Relaxed structures: I41/amd Sn(100) on Pnnm Pd2B(101)

6 cells of Sn(100) on 4 of Pd2B(101), with [013] along [10-1]; the film is strained by +4.7% and −0.7% in the plane and −2.0% along its normal. The learned potential PET-MAD placed the film on the substrate, for up to three pairs of terminations. DFT then relaxed up to 6 Å on each side of the interface, with the rest of the substrate held and the rest of the film rigid, and the same atoms of each slab alone.

The interface (B40Pd80Sn48), relaxed in r2SCAN+rVV10:
168
Lattice="0 11.3039 0 -10.2652 -5.652 0 0 0 35.84" pbc="T T F"
Pd -9.514 -2.489 6.976
Pd -8.448 0.338 6.977
Pd -3.316 0.338 6.977
Pd -9.514 3.163 6.976
Pd -4.381 3.163 6.976
Pd -8.448 5.99 6.977
Pd -3.316 5.99 6.977
Pd -4.381 8.815 6.976
B -7.698 -1.541 7.342
B -5.136 1.282 7.341
B -0.004 1.282 7.341
B -7.698 4.111 7.342
B -2.565 4.111 7.342
B -5.136 6.934 7.341
B -0.004 6.934 7.341
B -2.565 9.763 7.342
Pd -6.873 -3.322 8.021
Pd -5.954 -0.498 8.022
Pd -6.873 2.33 8.021
Pd -1.741 2.33 8.021
Pd -5.954 5.154 8.022
Pd -0.822 5.154 8.022
Pd -1.741 7.982 8.021
Pd -0.822 10.806 8.022
Pd -9.514 -4.228 9.377
Pd -8.447 -1.401 9.378
Pd -3.314 -1.401 9.378
Pd -9.514 1.424 9.377
Pd -4.381 1.424 9.377
Pd -8.447 4.251 9.378
Pd -3.314 4.251 9.378
Pd -4.381 7.076 9.377
B -7.707 -3.263 9.977
B -10.258 -0.44 9.976
B -5.126 -0.44 9.976
B -7.707 2.389 9.977
B -2.574 2.389 9.977
B -10.258 5.212 9.976
B -5.126 5.212 9.976
B -2.574 8.041 9.977
Pd -5.926 -2.257 10.649
Pd -6.901 0.571 10.649
Pd -1.768 0.571 10.649
Pd -5.926 3.394 10.649
Pd -0.793 3.394 10.649
Pd -6.901 6.223 10.649
Pd -1.768 6.223 10.649
Pd -0.793 9.046 10.649
Pd -8.497 -3.16 11.933
Pd -9.467 -0.334 11.933
Pd -4.334 -0.334 11.933
Pd -8.497 2.492 11.933
Pd -3.365 2.492 11.933
Pd -9.467 5.318 11.933
Pd -4.334 5.318 11.933
Pd -3.365 8.144 11.933
B -5.133 -2.17 12.593
B -7.699 0.656 12.593
B -2.566 0.656 12.593
B -5.133 3.482 12.593
B 0 3.482 12.593
B -7.699 6.308 12.593
B -2.566 6.308 12.593
B 0 9.134 12.593
Pd -6.9 -1.181 13.253
Pd -5.931 1.645 13.253
Pd -0.798 1.645 13.253
Pd -6.9 4.471 13.253
Pd -1.768 4.471 13.253
Pd -5.931 7.297 13.253
Pd -0.798 7.297 13.253
Pd -1.768 10.123 13.253
Pd -9.48 -2.091 14.546
Pd -8.52 0.717 14.542
Pd -3.392 0.717 14.534
Pd -9.478 3.554 14.547
Pd -8.523 6.368 14.536
Pd -3.389 6.37 14.535
Pd -4.349 -2.099 14.556
Pd -4.348 3.555 14.554
B -7.711 -1.12 15.187
B -2.586 -1.109 15.189
B -5.148 1.714 15.195
B -0.003 1.729 15.197
B -7.713 4.534 15.186
B -2.583 4.544 15.19
B -5.145 7.369 15.202
B -0.007 7.375 15.198
Pd -0.821 -0.107 15.839
Pd -1.786 2.703 15.839
Pd -5.962 5.536 15.85
Pd -1.785 8.358 15.842
Pd -6.918 -2.959 15.851
Pd -5.963 -0.116 15.851
Pd -6.911 2.7 15.853
Pd -0.826 5.547 15.86
Pd -9.459 -3.863 17.172
Pd -8.549 -1.067 17.165
Pd -3.371 -1.023 17.178
Pd -9.469 1.801 17.173
Pd -4.299 1.752 17.162
Pd -8.542 4.588 17.169
Pd -3.364 4.626 17.183
Pd -4.29 7.395 17.169
B -7.696 -2.909 17.777
B -5.15 -0.086 17.756
B -7.697 2.747 17.772
B -2.56 2.778 17.772
B -5.149 5.543 17.752
B -0.02 5.621 17.788
B -2.557 8.436 17.775
B -0.032 11.261 17.757
Pd -6.897 6.543 18.449
Pd -5.92 -1.909 18.452
Pd -6.919 0.918 18.458
Pd -1.726 0.997 18.514
Pd -5.922 3.719 18.482
Pd -0.859 3.831 18.488
Pd -1.716 6.665 18.533
Pd -0.846 9.48 18.493
Sn -8.894 -0.566 19.969
Sn -3.924 2.236 19.971
Sn -8.942 5.154 19.952
Sn -3.931 7.964 19.984
Sn -2.425 -0.766 20.478
Sn -0.131 2.14 20.451
Sn -2.437 4.894 20.47
Sn -0.122 7.773 20.476
Sn -7.312 -3.142 20.565
Sn -5.533 -0.265 20.614
Sn -7.393 2.564 20.598
Sn -5.433 5.362 20.59
Sn -9.209 -0.137 23.285
Sn -3.976 2.595 23.288
Sn -1.835 4.711 23.347
Sn -8.885 4.797 23.304
Sn -3.608 7.486 23.293
Sn -0.704 8.283 23.32
Sn -5.237 -1.098 23.447
Sn -2.408 -0.087 23.371
Sn -6.857 1.776 23.381
Sn -0.194 1.888 23.374
Sn -7.543 -2.94 23.469
Sn -5.991 5.547 23.451
Sn -8.652 -1.083 26.254
Sn -5.859 -0.067 26.259
Sn -3.52 1.743 26.254
Sn -7.57 2.759 26.259
Sn -0.727 2.759 26.259
Sn -5.231 4.569 26.254
Sn -9.281 5.585 26.259
Sn -2.438 5.585 26.259
Sn -6.942 7.395 26.254
Sn -0.098 7.395 26.254
Sn -4.148 8.411 26.259
Sn -1.809 10.221 26.254
Sn -10.2 -4.211 28.902
Sn -7.745 -2.59 28.902
Sn -5.067 -1.385 28.902
Sn -9.456 0.236 28.902
Sn -2.613 0.236 28.902
Sn -6.778 1.441 28.902
Sn -4.324 3.062 28.902
Sn -8.489 4.267 28.902
Sn -1.646 4.267 28.902
Sn -6.034 5.888 28.902
Sn -3.357 7.093 28.902
Sn -0.902 8.714 28.902

The strained slab of I41/amd Sn(100) alone (Sn48), relaxed in r2SCAN+rVV10:
48
Lattice="0 11.3039 0 -10.2652 -5.652 0 0 0 21.6" pbc="T T F"
Sn -8.511 -1.357 6.709
Sn -6.018 0.184 6.715
Sn -10.222 1.469 6.709
Sn -3.379 1.469 6.709
Sn -7.728 3.01 6.715
Sn -0.885 3.01 6.715
Sn -5.09 4.295 6.709
Sn -9.439 5.836 6.715
Sn -2.596 5.836 6.715
Sn -6.801 7.121 6.709
Sn -4.307 8.662 6.715
Sn -1.668 9.947 6.709
Sn -7.606 -2.835 9.351
Sn -5.187 -1.165 9.357
Sn -9.317 -0.009 9.351
Sn -2.473 -0.009 9.351
Sn -6.898 1.66 9.357
Sn -0.054 1.66 9.357
Sn -4.184 2.817 9.351
Sn -8.608 4.486 9.357
Sn -1.765 4.487 9.357
Sn -5.895 5.643 9.351
Sn -3.476 7.312 9.357
Sn -0.762 8.469 9.351
Sn -8.651 -1.098 12.243
Sn -5.858 -0.082 12.248
Sn -3.518 1.728 12.243
Sn -7.569 2.744 12.248
Sn -0.725 2.744 12.248
Sn -5.229 4.554 12.243
Sn -9.279 5.57 12.248
Sn -2.436 5.57 12.248
Sn -6.94 7.38 12.243
Sn -0.097 7.38 12.243
Sn -4.147 8.396 12.248
Sn -1.808 10.206 12.243
Sn -10.199 -4.226 14.89
Sn -7.744 -2.605 14.891
Sn -5.066 -1.4 14.89
Sn -9.454 0.221 14.891
Sn -2.611 0.221 14.891
Sn -6.777 1.426 14.89
Sn -4.322 3.047 14.891
Sn -8.488 4.252 14.89
Sn -1.644 4.252 14.89
Sn -6.033 5.873 14.891
Sn -3.355 7.078 14.89
Sn -0.9 8.699 14.891
